Relaxed structures: Pm-3m SrTiO3(100) on F-43m LiZnP(110)

3 cells of SrTiO3(100) on 2 of LiZnP(110), with [010] along [1-10]; the film is strained by +3.1% and −2.8% in the plane and +0.2% along its normal. The learned potential PET-MAD placed the film on the substrate, for up to three pairs of terminations. DFT then relaxed up to 6 Å on each side of the interface, with the rest of the substrate held and the rest of the film rigid, and the same atoms of each slab alone.

The interface (22 Li, 45 O, 22 P, 15 Sr, 15 Ti and 22 Zn atoms), relaxed in r2SCAN+rVV10:
141
Lattice="4.023 0 0 0 11.3789 0 0 0 53.76" pbc="T T F"
Li 0.002 5.625 6.791
Li 0.002 11.315 6.791
P 2.013 1.413 6.982
P 2.013 7.103 6.982
Zn 0 2.505 7.424
Zn 0 8.194 7.424
Zn 2.013 0.046 8.978
P 0.001 4.304 8.977
Zn 2.013 5.736 8.978
P 0.001 9.994 8.977
Li 2.012 2.892 9.08
Li 2.012 8.582 9.08
P 2.012 1.417 11.034
Zn 0 2.832 11.028
Li 0.002 5.682 11.018
P 2.012 7.106 11.034
Zn 0 8.521 11.028
Li 0.002 11.372 11.018
Zn 2.011 0 13.023
Li 2.011 2.845 13.023
P 0 4.267 13.023
Zn 2.011 5.689 13.023
Li 2.011 8.534 13.023
P 0 9.957 13.023
Li 0 0 15.034
P 2.011 1.422 15.034
Zn 0 2.845 15.034
Li 0 5.689 15.034
P 2.011 7.112 15.034
Zn 0 8.534 15.034
Zn 2.011 0 17.046
Li 2.011 2.845 17.046
P 0 4.267 17.046
Zn 2.011 5.689 17.046
Li 2.011 8.534 17.046
P 0 9.957 17.046
Li 0 0 19.058
P 2.011 1.422 19.058
Zn 0 2.845 19.058
Li 0 5.689 19.058
P 2.011 7.112 19.058
Zn 0 8.534 19.058
Zn 2.011 0 21.069
Li 2.011 2.845 21.069
P 0 4.267 21.069
Zn 2.011 5.689 21.069
Li 2.011 8.534 21.069
P 0 9.957 21.069
Li 0 0.042 23.023
P 2.011 1.452 23.048
Zn 0 8.497 23.043
Zn 4.021 2.862 23.118
Li 4.021 5.636 23.145
P 2.011 7.073 23.079
Li 2.017 8.688 24.896
Zn 2.011 0.069 25.041
P 0.003 10.07 25.034
Li 2.006 2.805 25.102
P 4.018 4.229 25.218
Zn 2.004 5.596 25.163
Zn 0.011 8.276 26.529
P 2.025 7.218 26.873
P 2.002 1.308 27.095
Zn 4.013 2.613 27.058
Li 3.973 11.2 27.404
Li 3.857 5.618 28.278
O 0.043 3.63 29.095
O 2.11 5.468 29.318
Ti 1.862 7.504 29.366
O 2.041 9.369 29.353
O 0.04 11.252 29.386
Ti 1.885 3.632 29.515
O 0.052 7.34 29.487
Ti 1.866 11.309 29.486
O 2.029 1.782 29.91
Sr 3.909 9.325 31.269
Sr 3.962 1.723 31.425
O 1.925 3.839 31.36
Sr 3.897 5.625 31.41
O 2.024 7.431 31.366
O 2.001 11.097 31.397
O 2.043 1.773 33.263
O 0.005 3.659 33.322
O 0.024 7.45 33.311
Ti 1.882 7.466 33.317
Ti 1.883 11.221 33.331
O 0.02 11.254 33.331
Ti 1.871 3.676 33.355
O 2.063 5.56 33.384
O 2.071 9.34 33.385
Sr 3.967 1.763 35.281
O 1.956 3.66 35.281
Sr 3.967 5.556 35.281
O 1.956 7.453 35.281
Sr 3.967 9.349 35.281
O 1.956 11.245 35.281
O 1.956 1.763 37.235
Ti 1.956 3.66 37.235
O 3.967 3.66 37.235
O 1.956 5.556 37.235
Ti 1.956 7.453 37.235
O 3.967 7.453 37.235
O 1.956 9.349 37.235
Ti 1.956 11.245 37.235
O 3.967 11.245 37.235
Sr 3.967 1.763 39.189
O 1.956 3.66 39.189
Sr 3.967 5.556 39.189
O 1.956 7.453 39.189
Sr 3.967 9.349 39.189
O 1.956 11.245 39.189
O 1.956 1.763 41.143
Ti 1.956 3.66 41.143
O 3.967 3.66 41.143
O 1.956 5.556 41.143
Ti 1.956 7.453 41.143
O 3.967 7.453 41.143
O 1.956 9.349 41.143
Ti 1.956 11.245 41.143
O 3.967 11.245 41.143
Sr 3.974 1.763 43.035
Sr 3.974 5.556 43.035
Sr 3.974 9.349 43.035
O 1.952 3.66 43.077
O 1.952 7.453 43.077
O 1.952 11.245 43.077
O 1.941 1.763 45.032
O 1.941 5.556 45.032
O 1.941 9.349 45.032
Ti 1.976 3.661 45.089
O 3.956 3.66 45.051
Ti 1.976 7.454 45.089
O 3.956 7.453 45.051
Ti 1.976 11.247 45.089
O 3.956 11.246 45.051
Sr 3.984 1.766 46.778
Sr 3.984 5.559 46.778
Sr 3.984 9.352 46.778
O 1.946 3.658 46.987
O 1.946 7.451 46.987
O 1.946 11.244 46.987

The strained slab of Pm-3m SrTiO3(100) alone (45 O, 15 Sr and 15 Ti atoms), relaxed in r2SCAN+rVV10:
75
Lattice="4.023 0 0 0 11.3789 0 0 0 30.72" pbc="T T F"
O 2.048 1.769 6.536
O 2.048 5.562 6.536
O 2.048 9.355 6.536
O 0.044 3.665 6.742
Ti 1.834 3.666 6.729
O 0.044 7.458 6.742
Ti 1.835 7.459 6.729
O 0.044 11.251 6.742
Ti 1.834 11.252 6.729
Sr 3.878 1.769 8.483
Sr 3.878 5.562 8.483
Sr 3.878 9.355 8.483
O 2 3.665 8.576
O 2 7.458 8.576
O 2 11.251 8.576
O 2.057 1.769 10.531
O 0.015 3.665 10.538
Ti 1.855 3.666 10.545
O 2.057 5.562 10.532
O 0.015 7.458 10.538
Ti 1.855 7.459 10.545
O 2.057 9.355 10.531
O 0.015 11.251 10.538
Ti 1.855 11.252 10.545
Sr 3.956 1.769 12.481
O 1.945 3.665 12.481
Sr 3.956 5.562 12.481
O 1.945 7.458 12.481
Sr 3.956 9.355 12.481
O 1.945 11.251 12.481
O 1.945 1.769 14.435
Ti 1.945 3.665 14.435
O 3.956 3.665 14.435
O 1.945 5.562 14.435
Ti 1.945 7.458 14.435
O 3.956 7.458 14.435
O 1.945 9.355 14.435
Ti 1.945 11.251 14.435
O 3.956 11.251 14.435
Sr 3.956 1.769 16.389
O 1.945 3.665 16.389
Sr 3.956 5.562 16.389
O 1.945 7.458 16.389
Sr 3.956 9.355 16.389
O 1.945 11.251 16.389
O 1.945 1.769 18.343
Ti 1.945 3.665 18.343
O 3.956 3.665 18.343
O 1.945 5.562 18.343
Ti 1.945 7.458 18.343
O 3.956 7.458 18.343
O 1.945 9.355 18.343
Ti 1.945 11.251 18.343
O 3.956 11.251 18.343
Sr 3.963 1.768 20.235
Sr 3.963 5.561 20.235
Sr 3.963 9.354 20.235
O 1.941 3.665 20.277
O 1.941 7.458 20.277
O 1.941 11.251 20.277
O 1.93 1.769 22.232
O 1.93 5.562 22.232
O 1.93 9.355 22.232
Ti 1.965 3.667 22.289
O 3.945 3.666 22.251
Ti 1.965 7.46 22.289
O 3.945 7.458 22.251
Ti 1.965 11.253 22.289
O 3.945 11.251 22.251
Sr 3.973 1.772 23.978
Sr 3.973 5.565 23.978
Sr 3.973 9.358 23.978
O 1.935 3.664 24.187
O 1.935 7.457 24.187
O 1.935 11.25 24.187

The interface (22 Li, 45 O, 22 P, 15 Sr, 15 Ti and 22 Zn atoms), relaxed in r2SCAN+rVV10:
141
Lattice="4.023 0 0 0 11.3789 0 0 0 53.76" pbc="T T F"
Li 0.002 5.625 6.705
Li 0.002 11.315 6.705
P 2.013 1.413 6.896
P 2.013 7.103 6.896
Zn 0 2.505 7.338
Zn 0 8.194 7.338
Zn 2.013 0.046 8.892
P 0.001 4.304 8.891
Zn 2.013 5.736 8.892
P 0.001 9.994 8.891
Li 2.012 2.892 8.994
Li 2.012 8.582 8.994
P 2.012 1.417 10.948
Zn 0 2.832 10.942
Li 0.002 5.682 10.932
P 2.012 7.106 10.948
Zn 0 8.521 10.942
Li 0.002 11.372 10.932
Zn 2.011 0 12.937
Li 2.011 2.845 12.937
P 0 4.267 12.937
Zn 2.011 5.689 12.937
Li 2.011 8.534 12.937
P 0 9.957 12.937
Li 0 0 14.948
P 2.011 1.422 14.948
Zn 0 2.845 14.948
Li 0 5.689 14.948
P 2.011 7.112 14.948
Zn 0 8.534 14.948
Zn 2.011 0 16.96
Li 2.011 2.845 16.96
P 0 4.267 16.96
Zn 2.011 5.689 16.96
Li 2.011 8.534 16.96
P 0 9.957 16.96
Li 0 0 18.971
P 2.011 1.422 18.971
Zn 0 2.845 18.971
Li 0 5.689 18.971
P 2.011 7.112 18.971
Zn 0 8.534 18.971
Zn 2.011 0 20.983
Li 2.011 2.845 20.983
P 0 4.267 20.983
Zn 2.011 5.689 20.983
Li 2.011 8.534 20.983
P 0 9.957 20.983
Zn 0 2.794 22.942
Li 0 5.741 22.931
P 2.012 1.371 22.969
P 2.011 7.155 22.973
Zn 0 8.557 23.062
Li 0.001 11.31 23.075
Li 2.011 2.943 24.789
P 0 4.343 24.914
Zn 2.012 5.712 24.921
Zn 2.011 11.325 25.047
Li 2.012 8.505 25.082
P 0 9.952 25.241
Zn 4.021 2.599 26.407
P 2.01 1.529 26.862
P 2.014 6.92 26.93
Zn 0.001 8.129 27.092
Li 4.016 0.33 27.643
Li 0.001 5.232 27.56
O 0.018 4.599 29.411
O 0.01 0.51 29.495
O 0.01 8.467 29.483
Sr 1.976 2.65 29.638
Sr 1.975 10.188 29.634
Sr 1.986 6.459 29.772
O 0.047 2.629 31.315
O 2.051 0.738 31.423
Ti 3.953 0.715 31.382
O 2.054 4.52 31.428
Ti 3.957 4.528 31.38
O 0.041 6.438 31.424
Ti 3.962 8.355 31.413
O 2.05 8.349 31.458
O 0.064 10.219 31.581
O 0.01 0.796 33.386
Sr 1.985 2.622 33.415
O 0.016 4.508 33.356
Sr 1.988 6.433 33.43
O 0.012 8.286 33.399
Sr 1.99 10.229 33.425
O 2.009 0.738 35.322
Ti 4.021 0.738 35.322
O 4.021 2.634 35.322
O 2.009 4.531 35.322
Ti 4.021 4.531 35.322
O 4.021 6.427 35.322
O 2.009 8.323 35.322
Ti 4.021 8.323 35.322
O 4.021 10.22 35.322
O 4.021 0.738 37.276
Sr 2.009 2.634 37.276
O 4.021 4.531 37.276
Sr 2.009 6.427 37.276
O 4.021 8.323 37.276
Sr 2.009 10.22 37.276
O 2.009 0.738 39.23
Ti 4.021 0.738 39.23
O 4.021 2.634 39.23
O 2.009 4.531 39.23
Ti 4.021 4.531 39.23
O 4.021 6.427 39.23
O 2.009 8.323 39.23
Ti 4.021 8.323 39.23
O 4.021 10.22 39.23
O 4.021 0.738 41.184
Sr 2.009 2.634 41.184
O 4.021 4.531 41.184
Sr 2.009 6.427 41.184
O 4.021 8.323 41.184
Sr 2.009 10.22 41.184
O 2.094 0.737 43.127
Ti 3.93 0.739 43.115
O 0.112 2.633 43.132
O 2.094 4.53 43.127
Ti 3.93 4.532 43.115
O 0.112 6.426 43.132
O 2.094 8.323 43.127
Ti 3.93 8.325 43.115
O 0.112 10.219 43.132
O 0.052 0.737 45.082
O 0.052 4.53 45.082
O 0.052 8.323 45.082
Sr 1.931 2.635 45.174
Sr 1.931 6.428 45.174
Sr 1.931 10.221 45.174
O 2.118 0.738 46.926
Ti 3.909 0.74 46.929
O 2.118 4.531 46.926
Ti 3.909 4.533 46.929
O 2.118 8.324 46.926
Ti 3.909 8.326 46.929
O 0.1 2.633 47.132
O 0.1 6.426 47.132
O 0.1 10.219 47.132

The strained slab of Pm-3m SrTiO3(100) alone (45 O, 15 Sr and 15 Ti atoms), relaxed in r2SCAN+rVV10:
75
Lattice="4.023 0 0 0 11.3789 0 0 0 30.72" pbc="T T F"
O 0.043 0.731 6.527
O 0.044 4.524 6.527
O 0.044 8.317 6.527
Sr 1.944 2.627 6.731
Sr 1.941 6.42 6.731
Sr 1.943 10.213 6.731
Ti 3.952 0.731 8.433
Ti 3.951 4.524 8.433
Ti 3.952 8.316 8.433
O 2.057 0.731 8.471
O 0.065 2.627 8.488
O 2.058 4.524 8.471
O 0.066 6.42 8.488
O 2.058 8.317 8.471
O 0.065 10.213 8.488
O 0.018 0.731 10.437
O 0.018 4.524 10.437
O 0.018 8.317 10.437
Sr 1.983 2.627 10.485
Sr 1.983 6.42 10.485
Sr 1.983 10.213 10.485
O 2.011 0.731 12.378
Ti 4.022 0.731 12.378
O 4.022 2.628 12.378
O 2.011 4.524 12.378
Ti 4.022 4.524 12.378
O 4.022 6.421 12.378
O 2.011 8.317 12.378
Ti 4.022 8.317 12.378
O 4.022 10.214 12.378
O 4.022 0.731 14.332
Sr 2.011 2.628 14.332
O 4.022 4.524 14.332
Sr 2.011 6.421 14.332
O 4.022 8.317 14.332
Sr 2.011 10.214 14.332
O 2.011 0.731 16.286
Ti 4.022 0.731 16.286
O 4.022 2.628 16.286
O 2.011 4.524 16.286
Ti 4.022 4.524 16.286
O 4.022 6.421 16.286
O 2.011 8.317 16.286
Ti 4.022 8.317 16.286
O 4.022 10.214 16.286
O 4.022 0.731 18.24
Sr 2.011 2.628 18.24
O 4.022 4.524 18.24
Sr 2.011 6.421 18.24
O 4.022 8.317 18.24
Sr 2.011 10.214 18.24
O 2.096 0.731 20.183
Ti 3.932 0.733 20.171
O 0.114 2.627 20.188
O 2.096 4.524 20.183
Ti 3.932 4.526 20.171
O 0.114 6.42 20.188
O 2.096 8.316 20.183
Ti 3.932 8.319 20.171
O 0.114 10.213 20.188
O 0.054 0.731 22.138
O 0.054 4.524 22.138
O 0.054 8.317 22.138
Sr 1.933 2.629 22.23
Sr 1.933 6.422 22.23
Sr 1.933 10.215 22.23
O 2.12 0.732 23.981
Ti 3.91 0.734 23.984
O 2.12 4.525 23.981
Ti 3.91 4.527 23.984
O 2.12 8.318 23.981
Ti 3.91 8.319 23.984
O 0.102 2.627 24.188
O 0.102 6.419 24.188
O 0.102 10.212 24.188
